Relaxed structures: Pm-3m BaSnO3(100) on C2/m Ga2O3(100)

2 cells of BaSnO3(100) on 2 of Ga2O3(100), with [01-1] along [001]; the film is strained by +4.3% and −0.4% in the plane and −0.8% along its normal. The learned potential PET-MAD placed the film on the substrate, for up to three pairs of terminations. DFT then relaxed up to 6 Å on each side of the interface, with the rest of the substrate held and the rest of the film rigid, and the same atoms of each slab alone.

The interface (10 Ba, 32 Ga, 78 O and 10 Sn atoms), relaxed in r2SCAN+rVV10:
130
Lattice="0 5.807 0 -6.0793 0 0 0 0 56" pbc="T T F"
O -4.562 1.219 6.834
O -1.522 1.219 6.834
O -4.56 4.522 6.852
O -1.52 4.522 6.852
Ga -3.042 5.777 7.111
Ga -0.002 5.777 7.111
Ga -4.56 2.866 7.711
Ga -1.52 2.866 7.711
O -3.04 2.854 8.773
O 0 2.854 8.773
O -3.04 5.8 9.001
O 0 5.8 9.001
Ga -4.559 5.769 10.016
Ga -1.52 5.769 10.016
Ga -3.042 2.958 10.722
Ga -0.002 2.958 10.722
O -4.561 1.573 10.926
O -1.521 1.573 10.926
O -4.561 4.153 10.857
O -1.522 4.153 10.857
O -3.04 2.749 12.745
O 0 2.749 12.745
O -3.04 0.141 12.834
O 0 0.141 12.834
Ga -4.559 1.353 12.913
Ga -1.52 1.353 12.913
Ga -3.04 4.341 13.721
Ga 0 4.341 13.721
O -4.559 1.485 14.844
O -1.52 1.485 14.844
O -4.559 4.299 14.76
O -1.52 4.299 14.76
Ga -3.04 1.442 15.883
Ga 0 1.442 15.883
Ga -4.559 4.431 16.69
Ga -1.52 4.431 16.69
O -3.04 5.643 16.77
O 0 5.643 16.77
O -3.04 3.035 16.858
O 0 3.035 16.858
O -4.559 4.206 18.687
O -1.52 4.206 18.687
O -4.559 1.599 18.775
O -1.52 1.599 18.775
Ga -3.04 2.811 18.855
Ga 0 2.811 18.855
Ga -4.559 5.799 19.663
Ga -1.52 5.799 19.663
O -3.04 5.756 20.701
O 0 5.756 20.701
O -3.04 2.943 20.785
O 0 2.943 20.785
Ga -4.559 2.9 21.824
Ga -1.52 2.9 21.824
Ga -3.04 0.081 22.632
Ga 0 0.081 22.632
O -4.559 1.293 22.712
O -1.52 1.293 22.712
O -4.559 4.492 22.8
O -1.52 4.492 22.8
O -3.04 5.661 24.629
O 0 5.667 24.628
O -3.04 3.047 24.706
O 0 3.053 24.714
Ga -4.559 4.257 24.777
Ga -1.521 4.256 24.777
Ga -3.04 1.446 25.611
Ga 0 1.449 25.614
O -4.559 1.428 26.645
O -1.521 1.428 26.645
O -4.559 4.377 26.702
O -1.52 4.377 26.702
Ga 0 4.242 27.708
Ga -3.04 4.473 27.713
O -3.04 0.25 28.584
Ga -4.56 1.448 28.611
Ga -1.52 1.448 28.611
O 0 2.648 28.56
O -3.04 2.892 28.748
O 0 0.009 28.756
O -4.561 1.456 30.585
O -1.517 1.456 30.585
Sn -3.039 2.999 30.833
Sn 0 5.713 30.835
O -4.559 4.356 31.027
O -1.52 4.356 31.027
Ba -3.039 0.017 32.8
O -6.079 0.173 32.829
O -3.039 2.734 32.828
Ba 0.001 2.889 32.8
O -4.559 4.357 34.806
O -1.52 4.357 34.806
Sn 0 0.012 34.865
O -4.559 1.454 34.917
O -1.519 1.454 34.917
Sn -3.039 2.895 34.865
Ba -3.039 0.002 36.898
O 0.001 0.002 36.898
O -3.039 2.905 36.898
Ba 0.001 2.905 36.898
Sn 0.001 0.002 38.942
O -4.559 1.454 38.942
O -1.519 1.454 38.942
Sn -3.039 2.905 38.942
O -4.559 4.357 38.942
O -1.519 4.357 38.942
Ba -3.039 0.002 40.987
O 0.001 0.002 40.987
O -3.039 2.905 40.987
Ba 0.001 2.905 40.987
Sn 0.001 0.002 43.031
O -4.559 1.454 43.031
O -1.519 1.454 43.031
Sn -3.039 2.905 43.031
O -4.559 4.357 43.031
O -1.519 4.357 43.031
Ba -3.041 0 45.039
Ba -0.001 2.904 45.039
O -6.078 0.001 45.073
O -3.038 2.904 45.073
Sn -6.077 0 47.124
O -4.558 1.452 47.098
O -1.519 1.451 47.098
Sn -3.038 2.904 47.124
O -4.559 4.355 47.098
O -1.518 4.355 47.098
Ba -3.035 0.001 48.99
Ba -6.075 2.904 48.99
O -3.039 2.901 49.145
O -6.079 5.805 49.145

The strained slab of Pm-3m BaSnO3(100) alone (10 Ba, 30 O and 10 Sn atoms), relaxed in r2SCAN+rVV10:
50
Lattice="0 5.807 0 -6.0793 0 0 0 0 32" pbc="T T F"
Sn -6.079 0.008 6.843
Sn -3.039 2.912 6.843
O -4.559 1.46 6.85
O -1.519 1.46 6.85
O -4.559 4.363 6.851
O -1.519 4.363 6.85
Ba -3.039 0.009 8.8
O 0 0.009 8.845
O -3.039 2.911 8.845
Ba 0 2.912 8.8
Sn 0 0.009 10.887
O -4.559 1.46 10.881
O -1.519 1.461 10.881
Sn -3.039 2.912 10.887
O -4.559 4.364 10.88
O -1.52 4.364 10.881
Ba -3.04 0.01 12.92
O 0 0.01 12.92
O -3.04 2.913 12.92
Ba 0 2.913 12.92
Sn 0 0.01 14.964
O -4.559 1.461 14.964
O -1.52 1.461 14.964
Sn -3.04 2.913 14.964
O -4.559 4.365 14.964
O -1.52 4.365 14.964
Ba -3.04 0.01 17.009
O 0 0.01 17.009
O -3.04 2.913 17.009
Ba 0 2.913 17.009
Sn 0 0.01 19.053
O -4.559 1.461 19.053
O -1.52 1.461 19.053
Sn -3.04 2.913 19.053
O -4.559 4.365 19.053
O -1.52 4.365 19.053
O -6.079 0.009 21.095
Ba -3.041 0.008 21.06
O -3.039 2.912 21.095
Ba -0.001 2.912 21.06
Sn -6.078 0.008 23.146
O -4.558 1.459 23.12
O -1.52 1.459 23.119
Sn -3.038 2.911 23.146
O -4.559 4.362 23.119
O -1.519 4.363 23.12
Ba -3.036 0.008 25.012
Ba -6.076 2.912 25.012
O 0 0.006 25.167
O -3.039 2.909 25.167

The interface (10 Ba, 32 Ga, 78 O and 10 Sn atoms), relaxed in r2SCAN+rVV10:
130
Lattice="0 5.807 0 -6.0793 0 0 0 0 56" pbc="T T F"
O -4.562 1.219 6.737
O -1.522 1.219 6.737
O -4.56 4.522 6.755
O -1.52 4.522 6.755
Ga -3.042 5.777 7.014
Ga -0.002 5.777 7.014
Ga -4.56 2.866 7.615
Ga -1.52 2.866 7.615
O -3.04 2.854 8.677
O 0 2.854 8.677
O -3.04 5.8 8.905
O 0 5.8 8.905
Ga -4.559 5.769 9.919
Ga -1.52 5.769 9.919
Ga -3.042 2.958 10.625
Ga -0.002 2.958 10.625
O -4.561 1.573 10.83
O -1.521 1.573 10.83
O -4.561 4.153 10.76
O -1.522 4.153 10.76
O -3.04 2.749 12.649
O 0 2.749 12.649
O -3.04 0.141 12.737
O 0 0.141 12.737
Ga -4.559 1.353 12.817
Ga -1.52 1.353 12.817
Ga -3.04 4.341 13.624
Ga 0 4.341 13.624
O -4.559 1.485 14.747
O -1.52 1.485 14.747
O -4.559 4.299 14.663
O -1.52 4.299 14.663
Ga -3.04 1.442 15.786
Ga 0 1.442 15.786
Ga -4.559 4.431 16.593
Ga -1.52 4.431 16.593
O -3.04 5.643 16.674
O 0 5.643 16.674
O -3.04 3.035 16.762
O 0 3.035 16.762
O -4.559 4.206 18.59
O -1.52 4.206 18.59
O -4.559 1.599 18.678
O -1.52 1.599 18.678
Ga -3.04 2.811 18.758
Ga 0 2.811 18.758
Ga -4.559 5.799 19.566
Ga -1.52 5.799 19.566
O -3.04 5.756 20.605
O 0 5.756 20.605
O -3.04 2.943 20.688
O 0 2.943 20.688
Ga -4.559 2.9 21.727
Ga -1.52 2.9 21.727
Ga -3.04 0.081 22.535
Ga 0 0.081 22.535
O -4.559 1.293 22.615
O -1.52 1.293 22.615
O -4.559 4.492 22.703
O -1.52 4.492 22.703
O -3.026 5.664 24.528
O -0.013 5.664 24.529
O -3.026 3.078 24.607
O -0.013 3.079 24.608
Ga -4.559 4.265 24.698
Ga -1.52 4.287 24.713
Ga -2.967 1.464 25.465
Ga -0.072 1.464 25.466
O -4.559 1.431 26.371
O -1.52 1.435 26.584
O -4.559 4.38 26.64
O -1.521 4.381 26.678
Ga -6.063 4.369 27.696
Ga -3.056 4.369 27.699
Ga -4.56 1.464 28.18
O -6.033 0.18 28.644
O -3.087 0.18 28.646
O -6.038 2.74 28.626
O -3.083 2.74 28.629
Ga -1.52 1.454 28.782
O -1.515 1.452 30.769
O -4.579 4.348 30.996
Ba -1.501 4.342 30.973
Ba -4.559 1.424 31.141
Sn -1.52 1.44 32.935
Sn -4.559 4.339 32.945
O -3.007 0.002 32.964
O -0.032 0.006 32.973
O -3.011 2.872 32.966
O -0.032 2.873 32.974
Ba -4.561 1.438 35.028
O -1.525 1.438 35.007
O -4.558 4.343 34.978
Ba -1.521 4.343 34.998
Sn -1.521 1.438 37.029
O -3.041 2.89 37.029
O -0.002 2.89 37.029
Sn -4.561 4.342 37.029
O -3.041 5.794 37.029
O -0.002 5.794 37.029
Ba -4.561 1.438 39.074
O -1.521 1.438 39.074
O -4.561 4.342 39.074
Ba -1.521 4.342 39.074
Sn -1.521 1.438 41.118
O -3.041 2.89 41.118
O -0.002 2.89 41.118
Sn -4.561 4.342 41.118
O -3.041 5.794 41.118
O -0.002 5.794 41.118
Ba -4.561 1.438 43.163
O -1.521 1.438 43.163
O -4.561 4.342 43.163
Ba -1.521 4.342 43.163
Sn -1.521 1.437 45.198
O -6.078 2.888 45.2
O -3.042 2.889 45.201
Sn -4.561 4.34 45.198
O -3.039 5.792 45.2
O -0.002 5.793 45.201
O -1.52 1.435 47.239
O -4.56 4.338 47.239
Ba -4.562 1.436 47.295
Ba -1.522 4.34 47.295
Sn -1.521 1.437 49.248
O -6.077 2.886 49.244
O -3.042 2.888 49.243
Sn -4.56 4.34 49.248
O -3.037 5.79 49.244
O -0.002 5.791 49.243

The strained slab of Pm-3m BaSnO3(100) alone (10 Ba, 30 O and 10 Sn atoms), relaxed in r2SCAN+rVV10:
50
Lattice="0 5.807 0 -6.0793 0 0 0 0 32" pbc="T T F"
O -1.522 1.435 6.839
O -4.561 4.338 6.839
Ba -4.562 1.436 6.999
Ba -1.523 4.339 6.999
Sn -1.522 1.435 8.855
O -3.042 2.887 8.886
O -0.002 2.887 8.886
Sn -4.562 4.339 8.855
O -3.042 5.79 8.886
O -0.002 5.79 8.886
Ba -4.562 1.436 10.938
O -1.522 1.436 10.912
O -4.562 4.339 10.912
Ba -1.523 4.34 10.938
Sn -1.522 1.437 12.948
O -3.042 2.888 12.948
O -0.003 2.888 12.948
Sn -4.562 4.34 12.948
O -3.042 5.792 12.948
O -0.003 5.792 12.948
Ba -4.562 1.437 14.992
O -1.522 1.437 14.992
O -4.562 4.34 14.992
Ba -1.522 4.34 14.992
Sn -1.522 1.437 17.036
O -3.042 2.888 17.036
O -0.003 2.888 17.036
Sn -4.562 4.34 17.036
O -3.042 5.792 17.036
O -0.003 5.792 17.036
Ba -4.562 1.437 19.081
O -1.522 1.437 19.081
O -4.562 4.34 19.081
Ba -1.522 4.34 19.081
Sn -1.522 1.435 21.116
O -3.043 2.888 21.119
O 0 2.886 21.118
Sn -4.562 4.339 21.116
O -3.04 5.79 21.118
O -0.004 5.791 21.119
Ba -4.563 1.434 23.213
O -1.521 1.433 23.157
O -4.561 4.337 23.157
Ba -1.523 4.338 23.213
Sn -1.522 1.435 25.166
O -6.078 2.885 25.162
O -3.043 2.886 25.161
Sn -4.562 4.339 25.166
O -3.038 5.788 25.162
O -0.004 5.79 25.161
